Relaxed crystal structures

HfTi2O6 (Fddd), relaxed in r2SCAN:
{"group": "Fddd", "origin": 1, "cell": {"a": 5.438, "b": 16.349, "c": 9.927}, "sites": [["Hf", "8a", 0, 0, 0], ["Ti", "16f", 0, 0.3334, 0], ["O", "16g", 0, 0, 0.2118], ["O", "32h", -0.0057, 0.3361, 0.2025]]}

CsHf4O7N (C2/c), relaxed in r2SCAN:
{"group": "C2/c", "cell": {"a": 5.134, "b": 17.904, "c": 10.257, "beta": 102.38}, "sites": [["Cs", "4e", 0, 0.0011, 0.25], ["Hf", "8f", 0.2409, 0.3113, 0.8729], ["Hf", "8f", 0.2432, 0.1858, 0.6266], ["O", "4e", 0, 0.2201, 0.25], ["O", "4e", 0, 0.3788, 0.25], ["O", "4e", 0, 0.62, 0.25], ["O", "8f", 0.0003, 0.2768, 0.0026], ["O", "8f", 0.0009, 0.1219, 0.0022], ["N", "4e", 0, 0.777, 0.25]]}

Cs2Hf7O15 (C2/m), relaxed in r2SCAN:
{"group": "C2/m", "cell": {"a": 20.791, "b": 3.963, "c": 22.278, "beta": 110.52}, "sites": [["Cs", "4i", 0.4229, 0.5, 0.9347], ["Cs", "4i", 0.4673, 0.5, 0.7227], ["Hf", "4i", 0.3872, 0, 0.0797], ["Hf", "4i", 0.3593, 0, 0.2167], ["Hf", "4i", 0.3439, 0, 0.3576], ["Hf", "4i", 0.3179, 0, 0.4944], ["Hf", "4i", 0.2863, 0, 0.6269], ["Hf", "4i", 0.2657, 0, 0.7646], ["Hf", "4i", 0.243, 0, 0.9071], ["O", "4i", 0.4649, 0, 0.0577], ["O", "4i", 0.4324, 0, 0.1843], ["O", "4i", 0.4095, 0, 0.3138], ["O", "4i", 0.3851, 0, 0.4524], ["O", "4i", 0.3591, 0, 0.589], ["O", "4i", 0.3355, 0, 0.7193], ["O", "4i", 0.3102, 0, 0.855], ["O", "4i", 0.3113, 0, 0.9895], ["O", "4i", 0.2833, 0, 0.1215], ["O", "4i", 0.2655, 0, 0.2577], ["O", "4i", 0.2453, 0, 0.3902], ["O", "4i", 0.2172, 0, 0.5202], ["O", "4i", 0.1914, 0, 0.6534], ["O", "4i", 0.1715, 0, 0.7859], ["O", "4i", 0.1448, 0, 0.9133]]}

CsHf6O11N (C2/c), relaxed in r2SCAN:
{"group": "C2/c", "cell": {"a": 5.12, "b": 18.205, "c": 15.329, "beta": 101.8}, "sites": [["Cs", "4e", 0, 0.2509, 0.25], ["Hf", "8f", 0.2457, 0.063, 0.1681], ["Hf", "8f", 0.7455, 0.0656, -0.0006], ["Hf", "8f", 0.2396, 0.0609, 0.8318], ["N", "4e", 0, 0.0257, 0.25], ["O", "8f", 0.499, 0.0261, 0.082], ["O", "8f", 0.0003, 0.0276, 0.9195], ["O", "4e", 0, 0.4719, 0.25], ["O", "4e", 0, 0.6265, 0.25], ["O", "8f", -0.0066, 0.1257, 0.0859], ["O", "8f", 0.5051, 0.1251, 0.9119], ["O", "4e", 0, 0.8719, 0.25]]}

CsHf2O3N (Imm2), relaxed in r2SCAN:
{"group": "Imm2", "cell": {"a": 3.26, "b": 4.09, "c": 16.894}, "sites": [["Cs", "2b", 0, 0.5, 0], ["Hf", "2a", 0, 0, 0.1893], ["Hf", "2a", 0, 0, 0.8118], ["O", "2b", 0, 0.5, 0.6115], ["O", "2b", 0, 0.5, 0.3839], ["O", "2b", 0, 0.5, 0.216], ["N", "2b", 0, 0.5, 0.7772]]}

CsHf4O7N (C2/c), relaxed in PBEsol:
{"group": "C2/c", "cell": {"a": 5.122, "b": 17.719, "c": 10.232, "beta": 102.56}, "sites": [["Cs", "4e", 0, 0.001, 0.25], ["Hf", "8f", 0.2409, 0.3116, 0.8729], ["Hf", "8f", 0.2434, 0.1856, 0.6265], ["O", "4e", 0, 0.2199, 0.25], ["O", "4e", 0, 0.38, 0.25], ["O", "4e", 0, 0.6188, 0.25], ["O", "8f", 0.0002, 0.2771, 0.0026], ["O", "8f", 0.0008, 0.1207, 0.0021], ["N", "4e", 0, 0.7772, 0.25]]}

CsHf4O7N (Cm), relaxed in r2SCAN:
{"group": "Im", "cell": {"a": 10.928, "b": 3.255, "c": 10.708, "beta": 89.61}, "sites": [["Cs", "2a", 0, 0.5, 0], ["Hf", "2a", 0.3559, 0, 0.1625], ["Hf", "2a", 0.6539, 0, 0.8398], ["Hf", "2a", 0.84, 0, 0.3448], ["Hf", "2a", 0.1556, 0, 0.6569], ["O", "2a", 0.1563, 0, 0.2148], ["O", "2a", 0.838, 0, 0.7916], ["O", "2a", 0.7959, 0, 0.1605], ["O", "2a", 0.2173, 0, 0.847], ["N", "2a", 0.5397, 0, 0.1738], ["O", "2a", 0.4636, 0, 0.8366], ["O", "2a", 0.8315, 0, 0.54], ["O", "2a", 0.171, 0, 0.4628]]}

CsHf4O7N (P42/m), relaxed in r2SCAN:
{"group": "P4_2/m", "cell": {"a": 10.808, "c": 6.514}, "sites": [["Cs", "2b", 0.5, 0.5, 0], ["Cs", "2e", 0, 0, 0.25], ["Hf", "4j", 0.3504, 0.1579, 0], ["Hf", "4j", 0.3453, 0.1607, 0.5], ["Hf", "8k", 0.8459, 0.6589, 0.255], ["O", "4j", 0.1598, 0.2116, 0], ["O", "4j", 0.157, 0.2079, 0.5], ["O", "8k", 0.6584, 0.7131, 0.2525], ["N", "4j", 0.5389, 0.1671, 0], ["O", "4j", 0.5371, 0.1662, 0.5], ["O", "8k", 0.038, 0.6723, 0.2458]]}
